Relaxed structures: Im-3m V(100) on I-43d Y2C3(100)

8 cells of V(100) on 1 of Y2C3(100), with [011] along [001]; the film is strained by −2.4% and −2.4% in the plane and +2.5% along its normal. The learned potential PET-MAD placed the film on the substrate, for up to three pairs of terminations. DFT then relaxed up to 6 Å on each side of the interface, with the rest of the substrate held and the rest of the film rigid, and the same atoms of each slab alone.

The interface (C36V64Y24), relaxed in r2SCAN+rVV10:
124
Lattice="8.2206 0 0 0 8.2206 0 0 0 38.4" pbc="T T F"
C 2.159 0.072 7.202
Y 8.058 7.52 7.359
Y 4.555 0.436 7.605
C 2.156 8.152 8.52
Y 1.766 2.403 8.65
C 0.419 4.337 8.733
Y 2.536 5.712 8.704
C 4.272 2.475 8.768
C 3.942 3.758 8.779
C 8.18 5.581 8.812
C 6.692 0.073 8.979
Y 6.683 2.548 9.443
Y 5.734 5.907 9.513
C 6.064 0.139 10.205
Y 0.422 7.828 10.594
Y 3.635 0.373 10.691
C 0.393 2.1 10.903
C 3.739 6.123 10.938
C 1.728 1.899 11.004
C 2.384 6.237 11.032
C 6.184 4.112 11.302
Y 3.739 3.706 11.427
Y 0.423 4.541 11.417
Y 6.564 1.68 12.614
C 6.16 4.125 12.661
Y 5.752 6.553 12.682
C 4.11 0.361 13.039
C 4.11 1.694 13.039
C 0 6.527 13.039
C 0 7.86 13.039
C 2.055 4.11 13.4
Y 1.642 1.642 13.452
Y 2.468 6.578 13.452
Y 4.531 3.723 14.694
Y 7.791 4.511 14.659
C 2.047 4.08 14.752
C 6.567 2.116 15.107
C 5.729 6.168 15.106
C 2.049 0.13 15.389
C 7.867 2.09 15.375
C 4.412 6.152 15.372
Y 4.518 0.43 15.499
Y 7.788 7.807 15.468
C 2.009 0.006 16.713
Y 1.651 2.468 16.733
Y 2.421 5.79 16.747
C 8.18 5.809 16.901
C 4.123 2.412 17.038
C 7.966 4.575 17.293
C 6.167 0.013 17.431
C 4.378 3.637 17.421
Y 5.727 5.752 17.646
Y 6.725 2.44 17.75
Y 0.345 7.769 18.558
Y 3.668 0.239 18.663
C 6.117 8.092 18.771
C 0.734 2.027 19.081
C 2.421 6.489 19.212
C 1.694 1.408 20.034
C 1.55 5.663 20.037
V 1.418 3.544 20.39
V 3.574 5.553 20.611
V 7.826 1.612 20.731
V 5.968 7.83 20.675
V 7.835 5.579 20.769
V 5.79 3.616 20.878
V 1.789 7.673 20.912
V 3.562 1.813 20.977
V 5.685 5.64 22.167
V 3.683 7.697 22.202
V 7.793 7.652 22.25
V 1.582 1.565 22.308
V 5.685 1.565 22.301
V 3.592 3.631 22.277
V 7.755 3.609 22.278
V 1.607 5.593 22.253
V 3.623 5.627 23.734
V 5.677 7.669 23.714
V 3.625 1.519 23.817
V 7.735 1.505 23.774
V 1.549 3.576 23.838
V 5.691 3.587 23.771
V 7.731 5.636 23.754
V 1.578 7.67 23.8
V 1.569 1.502 25.32
V 5.686 1.495 25.307
V 3.648 3.572 25.317
V 7.74 3.566 25.306
V 1.582 5.626 25.29
V 5.68 5.619 25.279
V 3.634 7.666 25.301
V 7.724 7.664 25.294
V 3.648 1.498 26.793
V 7.758 1.498 26.793
V 1.593 3.553 26.793
V 5.703 3.553 26.793
V 3.648 5.609 26.793
V 7.758 5.609 26.793
V 1.593 7.664 26.793
V 5.703 7.664 26.793
V 1.591 1.496 28.351
V 5.701 1.496 28.351
V 3.646 3.552 28.351
V 7.756 3.552 28.351
V 1.591 5.607 28.351
V 5.701 5.607 28.351
V 3.646 7.662 28.351
V 7.756 7.662 28.351
V 3.645 1.493 29.873
V 7.755 1.493 29.873
V 1.59 3.548 29.873
V 5.7 3.548 29.873
V 3.645 5.603 29.873
V 7.755 5.603 29.873
V 1.59 7.658 29.873
V 5.7 7.658 29.873
V 1.585 1.489 31.266
V 5.696 1.489 31.266
V 3.64 3.544 31.266
V 7.751 3.544 31.266
V 1.585 5.599 31.266
V 5.696 5.599 31.266
V 3.64 7.654 31.266
V 7.751 7.654 31.266

The strained slab of Im-3m V(100) alone (V64), relaxed in r2SCAN+rVV10:
64
Lattice="8.2206 0 0 0 8.2206 0 0 0 24" pbc="T T F"
V 3.677 1.42 6.849
V 7.787 1.42 6.849
V 1.621 3.475 6.849
V 5.732 3.475 6.849
V 3.677 5.529 6.849
V 7.786 5.53 6.849
V 1.622 7.585 6.849
V 5.732 7.585 6.849
V 1.632 1.429 8.209
V 5.742 1.429 8.209
V 3.687 3.484 8.209
V 7.798 3.484 8.209
V 1.632 5.539 8.209
V 5.742 5.539 8.209
V 3.687 7.594 8.209
V 7.798 7.594 8.209
V 3.692 1.433 9.732
V 7.803 1.433 9.732
V 1.637 3.488 9.732
V 5.747 3.488 9.732
V 3.692 5.543 9.732
V 7.803 5.543 9.732
V 1.637 7.599 9.732
V 5.747 7.598 9.732
V 1.643 1.438 11.284
V 5.753 1.438 11.284
V 3.698 3.493 11.284
V 7.809 3.493 11.284
V 1.643 5.548 11.284
V 5.753 5.548 11.284
V 3.698 7.603 11.284
V 7.809 7.603 11.284
V 3.703 1.44 12.741
V 7.813 1.44 12.741
V 1.648 3.496 12.741
V 5.758 3.496 12.741
V 3.703 5.551 12.741
V 7.813 5.551 12.741
V 1.648 7.606 12.741
V 5.758 7.606 12.741
V 1.646 1.439 14.299
V 5.756 1.439 14.299
V 3.701 3.494 14.299
V 7.812 3.494 14.299
V 1.646 5.549 14.299
V 5.756 5.549 14.299
V 3.701 7.604 14.299
V 7.812 7.604 14.299
V 3.7 1.435 15.82
V 7.811 1.435 15.82
V 1.645 3.49 15.82
V 5.756 3.49 15.82
V 3.7 5.545 15.82
V 7.811 5.545 15.82
V 1.645 7.601 15.82
V 5.756 7.601 15.82
V 1.64 1.431 17.214
V 5.751 1.431 17.214
V 3.696 3.486 17.214
V 7.806 3.486 17.214
V 1.64 5.542 17.214
V 5.751 5.542 17.214
V 3.696 7.597 17.214
V 7.806 7.597 17.214

The interface (C36V64Y24), relaxed in r2SCAN+rVV10:
124
Lattice="8.2206 0 0 0 8.2206 0 0 0 38.4" pbc="T T F"
C 6.604 1.637 7.072
C 7.754 2.011 7.444
C 2.134 8.033 7.496
Y 4.481 0.628 7.669
Y 7.898 7.802 7.745
C 1.969 0.031 8.783
Y 1.537 2.527 8.844
Y 2.501 5.798 8.933
C 3.807 3.763 9.022
C 0.306 4.609 9.075
C 4.079 2.503 9.335
C 8.166 5.856 9.289
C 5.821 8.176 9.435
Y 6.561 2.359 9.688
Y 5.7 5.741 9.773
C 6.178 8.147 10.757
Y 3.692 0.452 10.864
Y 0.46 7.822 10.921
C 0.32 2.101 11.073
C 3.724 6.129 11.17
C 1.655 2.048 11.283
C 2.398 6.357 11.285
C 6.151 4.168 11.606
Y 3.68 3.676 11.688
Y 0.388 4.523 11.682
Y 6.578 1.642 12.901
Y 5.753 6.578 12.901
C 6.165 4.11 12.953
C 4.11 0.361 13.314
C 4.11 1.694 13.314
C 0 6.527 13.314
C 0 7.86 13.314
Y 1.642 1.642 13.727
C 2.055 4.11 13.675
Y 2.468 6.578 13.727
Y 7.808 4.513 14.943
Y 4.539 3.704 14.991
C 2.062 4.08 15.032
C 6.582 2.134 15.384
C 5.739 6.178 15.359
C 7.895 2.082 15.588
C 4.428 6.126 15.619
Y 7.78 7.796 15.721
C 2.044 8.178 15.699
Y 4.519 0.418 15.767
Y 1.675 2.422 16.99
Y 2.438 5.733 16.983
C 2.085 8.195 17.036
C 8.189 5.834 17.14
C 4.142 2.407 17.262
C 6.215 0.023 17.668
C 4.387 3.631 17.707
C 7.986 4.648 17.672
Y 5.669 5.752 17.902
Y 6.723 2.461 17.971
Y 0.262 7.698 18.821
Y 3.69 0.403 18.888
C 6.086 8.121 19.002
C 0.631 1.94 19.221
C 1.518 1.263 20.189
V 1.314 3.398 20.488
V 3.325 5.558 20.663
V 5.194 3.6 20.801
V 7.568 5.208 20.774
V 7.671 1.483 20.861
V 5.769 7.708 20.858
V 3.308 1.712 21.213
V 1.675 7.606 21.151
V 5.463 5.517 22.186
V 7.476 3.477 22.29
V 1.33 5.446 22.291
V 7.613 7.499 22.313
V 5.492 1.509 22.366
V 3.325 3.595 22.404
V 3.515 7.581 22.361
V 1.339 1.46 22.461
V 7.488 5.513 23.808
V 5.485 7.561 23.807
V 7.504 1.433 23.866
V 5.457 3.497 23.864
V 3.397 5.537 23.856
V 1.339 7.556 23.917
V 3.423 1.421 23.962
V 1.324 3.495 23.953
V 1.335 1.421 25.435
V 5.474 1.416 25.393
V 3.416 3.494 25.423
V 7.506 3.489 25.381
V 1.342 5.537 25.384
V 5.469 5.52 25.359
V 3.421 7.565 25.41
V 7.502 7.572 25.387
V 3.414 1.42 26.881
V 7.525 1.42 26.881
V 1.359 3.475 26.881
V 5.469 3.475 26.881
V 3.414 5.53 26.881
V 7.525 5.53 26.881
V 1.359 7.585 26.881
V 5.469 7.585 26.881
V 1.357 1.418 28.438
V 5.468 1.418 28.438
V 3.413 3.474 28.438
V 7.523 3.474 28.438
V 1.357 5.529 28.438
V 5.468 5.529 28.438
V 3.413 7.584 28.438
V 7.523 7.584 28.438
V 3.412 1.415 29.96
V 7.522 1.415 29.96
V 1.357 3.47 29.96
V 5.467 3.47 29.96
V 3.412 5.525 29.96
V 7.522 5.525 29.96
V 1.357 7.58 29.96
V 5.467 7.58 29.96
V 1.352 1.411 31.354
V 5.462 1.411 31.354
V 3.407 3.466 31.354
V 7.517 3.466 31.354
V 1.352 5.521 31.354
V 5.462 5.521 31.354
V 3.407 7.576 31.354
V 7.517 7.576 31.354

The interface (C36V64Y24), relaxed in r2SCAN+rVV10:
124
Lattice="8.2206 0 0 0 8.2206 0 0 0 38.4" pbc="T T F"
C 6.581 1.657 7.228
C 5.761 6.549 7.236
C 7.739 2.022 7.57
C 4.598 6.191 7.575
C 2.058 8.212 7.614
Y 4.532 0.466 7.789
Y 7.81 7.745 7.786
C 2.07 0.006 8.911
Y 1.525 2.493 8.952
Y 2.592 5.739 8.962
C 3.798 3.622 9.189
C 0.327 4.603 9.194
C 4.071 2.39 9.539
C 0.041 5.832 9.547
C 6.172 8.219 9.713
Y 6.571 2.431 9.819
Y 5.764 5.786 9.824
Y 3.689 0.425 11.029
Y 0.424 7.795 11.031
C 6.162 0 11.056
C 0.328 2.084 11.162
C 3.777 6.13 11.19
C 1.649 2.013 11.421
C 2.455 6.271 11.42
Y 3.683 3.689 11.83
C 6.17 4.107 11.763
Y 0.426 4.521 11.829
Y 6.578 1.642 13.054
C 6.165 4.11 13.106
Y 5.753 6.578 13.054
C 4.11 0.361 13.467
C 4.11 1.694 13.467
C 0 6.527 13.467
C 0 7.86 13.467
Y 1.658 1.68 13.869
C 2.097 4.114 13.898
Y 2.463 6.557 13.888
Y 4.503 3.685 15.057
Y 7.867 4.522 15.172
C 2.07 4.082 15.26
C 6.5 2.108 15.498
C 5.878 6.389 15.503
C 7.848 2.097 15.557
C 4.583 6.057 15.673
Y 4.548 0.377 15.847
C 2.086 7.93 15.842
Y 7.85 7.853 15.856
C 2.238 0.133 17.11
Y 1.643 2.593 17.203
Y 2.596 5.709 17.292
C 5.937 0.211 17.812
C 7.996 4.515 17.759
C 0.161 5.853 17.788
Y 6.511 2.59 17.912
Y 5.945 5.989 17.938
C 3.808 3.244 18.148
C 4.507 4.121 18.946
Y 3.682 0.624 18.988
Y 0.407 7.914 18.964
C 6.155 0.096 19.155
V 0.533 4.94 19.757
V 2.852 3.509 20.118
V 0.732 2.005 20.559
V 4.774 5.237 20.572
V 2.65 6.718 20.623
V 6.79 3.629 20.675
V 5.527 1.409 20.823
V 6.509 7.227 20.819
V 2.726 1.231 21.933
V 0.796 3.435 22.094
V 2.73 5.209 22.124
V 0.735 7.243 22.057
V 7.051 1.259 22.248
V 4.78 3.315 22.249
V 4.761 7.427 22.204
V 6.984 5.307 22.277
V 0.803 1.219 23.629
V 2.787 7.393 23.6
V 4.846 1.229 23.662
V 2.811 3.238 23.713
V 4.851 5.304 23.741
V 6.965 7.349 23.705
V 6.927 3.303 23.781
V 0.793 5.319 23.822
V 2.799 1.195 25.166
V 6.94 1.202 25.206
V 0.765 3.248 25.235
V 4.857 3.257 25.219
V 2.835 5.33 25.213
V 6.924 5.323 25.243
V 0.778 7.39 25.191
V 4.847 7.395 25.204
V 0.741 1.208 26.713
V 4.852 1.208 26.713
V 2.797 3.263 26.713
V 6.907 3.263 26.713
V 0.741 5.319 26.713
V 4.852 5.319 26.713
V 2.797 7.374 26.713
V 6.907 7.374 26.713
V 2.795 1.207 28.271
V 6.905 1.207 28.271
V 0.74 3.262 28.271
V 4.85 3.262 28.271
V 2.795 5.317 28.271
V 6.905 5.317 28.271
V 0.74 7.372 28.271
V 4.85 7.372 28.271
V 0.739 1.203 29.793
V 4.849 1.203 29.793
V 2.794 3.258 29.793
V 6.904 3.258 29.793
V 0.739 5.313 29.793
V 4.849 5.313 29.793
V 2.794 7.368 29.793
V 6.904 7.368 29.793
V 2.789 1.199 31.186
V 6.899 1.199 31.186
V 0.734 3.254 31.186
V 4.844 3.254 31.186
V 2.789 5.309 31.186
V 6.899 5.309 31.186
V 0.734 7.364 31.186
V 4.844 7.364 31.186
